Relaxed structures from a DFT study of CH3CHC adsorbed on Si-terminated tetragonal MoSi2(112)

They can include metastable forms and reference structures, such as a clean host or a free molecule. Learned potentials proposed many of the starting structures, and made any amorphous part.

A slab (C3H4Mo24Si60), relaxed in rev-vdW-DF2 with the first 48 atoms held:
91
Lattice="12.8556 0 0 -3.222 9.6417 0 0 0 25" pbc="T T F"
Si 3.178 3.18 6
Si 9.606 3.18 6
Si -0.039 6.394 6
Si 6.389 6.394 6
Si 3.172 9.608 6
Si 9.6 9.608 6
Si 5.609 2.397 6.673
Si 12.036 2.397 6.673
Si 2.392 5.611 6.673
Si 8.82 5.611 6.673
Si -0.825 8.825 6.673
Si 5.603 8.825 6.673
Mo 1.581 1.583 7.321
Mo 8.009 1.583 7.321
Mo 4.793 4.797 7.321
Mo 11.22 4.797 7.321
Mo 1.576 8.011 7.321
Mo 8.004 8.011 7.321
Si 3.982 0.769 7.968
Si 10.41 0.769 7.968
Si 0.765 3.983 7.968
Si 7.193 3.983 7.968
Si 3.977 7.197 7.968
Si 10.404 7.197 7.968
Si 3.196 3.199 8.641
Si 9.624 3.199 8.641
Si -0.02 6.413 8.641
Si 6.407 6.413 8.641
Si 3.191 9.627 8.641
Si 9.619 9.627 8.641
Mo 5.597 2.385 9.289
Mo 12.024 2.385 9.289
Mo 2.38 5.599 9.289
Mo 8.808 5.599 9.289
Mo -0.836 8.813 9.289
Mo 5.591 8.813 9.289
Si 1.57 1.571 9.937
Si 7.997 1.571 9.937
Si 4.781 4.785 9.937
Si 11.209 4.785 9.937
Si 1.564 7.999 9.937
Si 7.992 7.999 9.937
Si 4 0.787 10.609
Si 10.428 0.787 10.609
Si 0.784 4.001 10.609
Si 7.212 4.001 10.609
Si 3.995 7.215 10.609
Si 10.423 7.215 10.609
Mo 3.185 3.197 11.297
Mo 9.626 3.193 11.276
Mo -0.03 6.404 11.278
Mo 6.397 6.405 11.273
Mo 3.18 9.62 11.265
Mo 9.611 9.617 11.261
Si -0.784 2.368 11.811
Si 5.61 2.403 11.861
Si 2.391 5.606 11.905
Si 8.825 5.605 11.857
Si -0.838 8.838 11.863
Si 5.609 8.826 11.851
Si 1.571 8.041 12.622
Si 1.574 1.588 12.75
Si 8.008 1.573 12.682
Si 4.795 4.816 12.723
Si 11.213 4.837 12.701
Si 8.007 8.023 12.72
Mo 4.028 0.789 13.169
Mo 10.438 0.798 13.164
Mo 0.774 4.029 13.216
Mo 7.231 4.022 13.161
Mo -2.401 7.234 13.182
Mo 4.001 7.247 13.165
Si 12.827 0.033 13.864
Si 3.376 3.118 13.884
Si 9.499 3.224 13.877
Si -0.033 6.425 13.876
Si 6.357 6.423 13.867
Si 3.173 9.595 13.865
Si 11.784 2.698 14.204
Si 8.718 5.834 14.344
Si 5.614 8.915 14.336
Si 5.817 2.311 14.362
Si -0.844 8.927 14.366
Si 2.297 5.939 14.467
C 2.237 4.123 14.967
C 1.184 3.537 15.699
H 1.221 2.445 15.83
H 0.325 5.341 16.564
C 0.422 4.266 16.777
H -0.585 3.852 16.935
H 0.973 4.16 17.728

A slab (C3H4Mo24Si60), relaxed in rev-vdW-DF2 with the first 48 atoms held:
91
Lattice="12.8556 0 0 -3.222 9.6417 0 0 0 25" pbc="T T F"
Si 3.178 3.18 6
Si 9.606 3.18 6
Si -0.039 6.394 6
Si 6.389 6.394 6
Si 3.172 9.608 6
Si 9.6 9.608 6
Si 5.609 2.397 6.673
Si 12.036 2.397 6.673
Si 2.392 5.611 6.673
Si 8.82 5.611 6.673
Si -0.825 8.825 6.673
Si 5.603 8.825 6.673
Mo 1.581 1.583 7.321
Mo 8.009 1.583 7.321
Mo 4.793 4.797 7.321
Mo 11.22 4.797 7.321
Mo 1.576 8.011 7.321
Mo 8.004 8.011 7.321
Si 3.982 0.769 7.968
Si 10.41 0.769 7.968
Si 0.765 3.983 7.968
Si 7.193 3.983 7.968
Si 3.977 7.197 7.968
Si 10.404 7.197 7.968
Si 3.196 3.199 8.641
Si 9.624 3.199 8.641
Si -0.02 6.413 8.641
Si 6.407 6.413 8.641
Si 3.191 9.627 8.641
Si 9.619 9.627 8.641
Mo 5.597 2.385 9.289
Mo 12.024 2.385 9.289
Mo 2.38 5.599 9.289
Mo 8.808 5.599 9.289
Mo -0.836 8.813 9.289
Mo 5.591 8.813 9.289
Si 1.57 1.571 9.937
Si 7.997 1.571 9.937
Si 4.781 4.785 9.937
Si 11.209 4.785 9.937
Si 1.564 7.999 9.937
Si 7.992 7.999 9.937
Si 4 0.787 10.609
Si 10.428 0.787 10.609
Si 0.784 4.001 10.609
Si 7.212 4.001 10.609
Si 3.995 7.215 10.609
Si 10.423 7.215 10.609
Mo 3.198 3.193 11.273
Mo 9.613 3.196 11.305
Mo -0.03 6.406 11.272
Mo 6.397 6.403 11.278
Mo 3.181 9.617 11.258
Mo 9.609 9.622 11.264
Si 5.645 2.37 11.815
Si -0.817 8.828 11.849
Si 12.037 2.404 11.861
Si 2.397 5.605 11.855
Si 8.818 5.606 11.899
Si 5.588 8.841 11.858
Si 7.997 8.043 12.619
Si 1.582 1.575 12.681
Si 4.783 4.833 12.698
Si 11.22 4.811 12.73
Si 1.579 8.022 12.72
Si 8.001 1.589 12.765
Mo 4.012 0.8 13.165
Mo 10.456 0.789 13.167
Mo 0.805 4.022 13.16
Mo 7.203 4.029 13.217
Mo 4.026 7.232 13.178
Mo 10.43 7.252 13.16
Si 6.402 0.032 13.857
Si 9.803 3.114 13.917
Si 3.073 3.225 13.873
Si -0.073 6.422 13.866
Si 6.389 6.419 13.883
Si 9.601 9.601 13.864
Si 5.356 2.704 14.215
Si 2.29 5.832 14.343
Si -0.815 8.919 14.331
Si -0.62 2.32 14.361
Si 8.723 5.952 14.437
Si 5.599 8.905 14.351
C 8.67 4.151 14.976
C 7.616 3.683 15.778
H 8.136 1.579 15.92
H 6.967 4.442 16.236
C 7.646 2.368 16.507
H 6.646 2.022 16.807
H 8.235 2.507 17.431

A slab (C3H4Mo24Si60), relaxed in rev-vdW-DF2 with the first 48 atoms held:
91
Lattice="12.8556 0 0 -3.222 9.6417 0 0 0 25" pbc="T T F"
Si 3.178 3.18 6
Si 9.606 3.18 6
Si -0.039 6.394 6
Si 6.389 6.394 6
Si 3.172 9.608 6
Si 9.6 9.608 6
Si 5.609 2.397 6.673
Si 12.036 2.397 6.673
Si 2.392 5.611 6.673
Si 8.82 5.611 6.673
Si -0.825 8.825 6.673
Si 5.603 8.825 6.673
Mo 1.581 1.583 7.321
Mo 8.009 1.583 7.321
Mo 4.793 4.797 7.321
Mo 11.22 4.797 7.321
Mo 1.576 8.011 7.321
Mo 8.004 8.011 7.321
Si 3.982 0.769 7.968
Si 10.41 0.769 7.968
Si 0.765 3.983 7.968
Si 7.193 3.983 7.968
Si 3.977 7.197 7.968
Si 10.404 7.197 7.968
Si 3.196 3.199 8.641
Si 9.624 3.199 8.641
Si -0.02 6.413 8.641
Si 6.407 6.413 8.641
Si 3.191 9.627 8.641
Si 9.619 9.627 8.641
Mo 5.597 2.385 9.289
Mo 12.024 2.385 9.289
Mo 2.38 5.599 9.289
Mo 8.808 5.599 9.289
Mo -0.836 8.813 9.289
Mo 5.591 8.813 9.289
Si 1.57 1.571 9.937
Si 7.997 1.571 9.937
Si 4.781 4.785 9.937
Si 11.209 4.785 9.937
Si 1.564 7.999 9.937
Si 7.992 7.999 9.937
Si 4 0.787 10.609
Si 10.428 0.787 10.609
Si 0.784 4.001 10.609
Si 7.212 4.001 10.609
Si 3.995 7.215 10.609
Si 10.423 7.215 10.609
Mo 3.183 3.197 11.307
Mo 9.613 3.189 11.259
Mo -0.03 6.402 11.272
Mo 6.4 6.399 11.272
Mo 3.183 9.621 11.263
Mo 9.611 9.62 11.263
Si 5.611 8.827 11.843
Si 5.611 2.405 11.861
Si 12.034 2.386 11.851
Si 2.402 5.609 11.882
Si 8.829 5.603 11.854
Si -0.834 8.834 11.854
Si 1.565 8.023 12.635
Si 1.577 1.576 12.717
Si 8.016 1.573 12.699
Si 4.8 4.828 12.72
Si 11.223 4.803 12.723
Si 8.007 8.013 12.732
Mo 4.041 0.783 13.165
Mo 10.44 0.804 13.167
Mo 0.815 4.037 13.225
Mo 7.233 4.019 13.167
Mo -2.4 7.234 13.182
Mo 4.002 7.244 13.165
Si 12.839 0.03 13.861
Si 3.378 3.086 13.879
Si 9.585 3.217 13.853
Si -0.046 6.436 13.875
Si 6.378 6.407 13.866
Si 3.185 9.57 13.861
Si 11.941 2.569 14.334
Si 8.787 5.747 14.345
Si 5.658 8.866 14.32
Si 5.877 2.261 14.362
Si -0.787 8.893 14.352
Si 2.242 6.027 14.523
C 2.144 3.996 14.863
C 2.248 4.766 16.083
H 4.388 4.679 16.401
H 1.294 4.96 16.598
C 3.455 4.666 16.986
H 3.43 3.723 17.558
H 3.486 5.498 17.703

A slab (C3H4Mo24Si60), relaxed in rev-vdW-DF2 with the first 48 atoms held:
91
Lattice="12.8556 0 0 -3.222 9.6417 0 0 0 25" pbc="T T F"
Si 3.178 3.18 6
Si 9.606 3.18 6
Si -0.039 6.394 6
Si 6.389 6.394 6
Si 3.172 9.608 6
Si 9.6 9.608 6
Si 5.609 2.397 6.673
Si 12.036 2.397 6.673
Si 2.392 5.611 6.673
Si 8.82 5.611 6.673
Si -0.825 8.825 6.673
Si 5.603 8.825 6.673
Mo 1.581 1.583 7.321
Mo 8.009 1.583 7.321
Mo 4.793 4.797 7.321
Mo 11.22 4.797 7.321
Mo 1.576 8.011 7.321
Mo 8.004 8.011 7.321
Si 3.982 0.769 7.968
Si 10.41 0.769 7.968
Si 0.765 3.983 7.968
Si 7.193 3.983 7.968
Si 3.977 7.197 7.968
Si 10.404 7.197 7.968
Si 3.196 3.199 8.641
Si 9.624 3.199 8.641
Si -0.02 6.413 8.641
Si 6.407 6.413 8.641
Si 3.191 9.627 8.641
Si 9.619 9.627 8.641
Mo 5.597 2.385 9.289
Mo 12.024 2.385 9.289
Mo 2.38 5.599 9.289
Mo 8.808 5.599 9.289
Mo -0.836 8.813 9.289
Mo 5.591 8.813 9.289
Si 1.57 1.571 9.937
Si 7.997 1.571 9.937
Si 4.781 4.785 9.937
Si 11.209 4.785 9.937
Si 1.564 7.999 9.937
Si 7.992 7.999 9.937
Si 4 0.787 10.609
Si 10.428 0.787 10.609
Si 0.784 4.001 10.609
Si 7.212 4.001 10.609
Si 3.995 7.215 10.609
Si 10.423 7.215 10.609
Mo 3.191 3.193 11.264
Mo 9.616 3.194 11.275
Mo -0.028 6.399 11.259
Mo 6.408 6.398 11.311
Mo 3.178 9.622 11.261
Mo 9.603 9.618 11.27
Si 5.598 2.393 11.845
Si -0.822 8.83 11.843
Si 12.041 2.393 11.854
Si 2.396 5.608 11.852
Si 8.822 5.624 11.885
Si 5.607 8.832 11.864
Si 11.252 4.789 12.645
Si 1.583 1.58 12.728
Si 8 1.608 12.694
Si 4.771 4.805 12.72
Si 1.554 8.003 12.719
Si 8.034 8.027 12.727
Mo 4.015 0.798 13.166
Mo 10.439 0.82 13.17
Mo 0.81 4.023 13.172
Mo 7.246 4.026 13.228
Mo -2.402 7.222 13.166
Mo 3.99 7.253 13.165
Si 3.149 9.637 13.849
Si 3.191 3.218 13.859
Si 9.654 3.175 13.873
Si -0.054 6.396 13.86
Si 6.301 6.59 13.879
Si 9.621 9.605 13.867
Si -0.707 2.384 14.343
Si 5.604 2.455 14.326
Si -0.765 8.852 14.322
Si 2.339 5.773 14.352
Si 5.473 9.079 14.371
Si 9.248 5.462 14.537
C 7.212 5.35 14.864
C 7.985 5.444 16.09
H 8.206 3.312 16.471
H 7.947 6.411 16.616
C 8.115 4.257 17.026
H 7.209 4.187 17.653
H 8.982 4.368 17.693
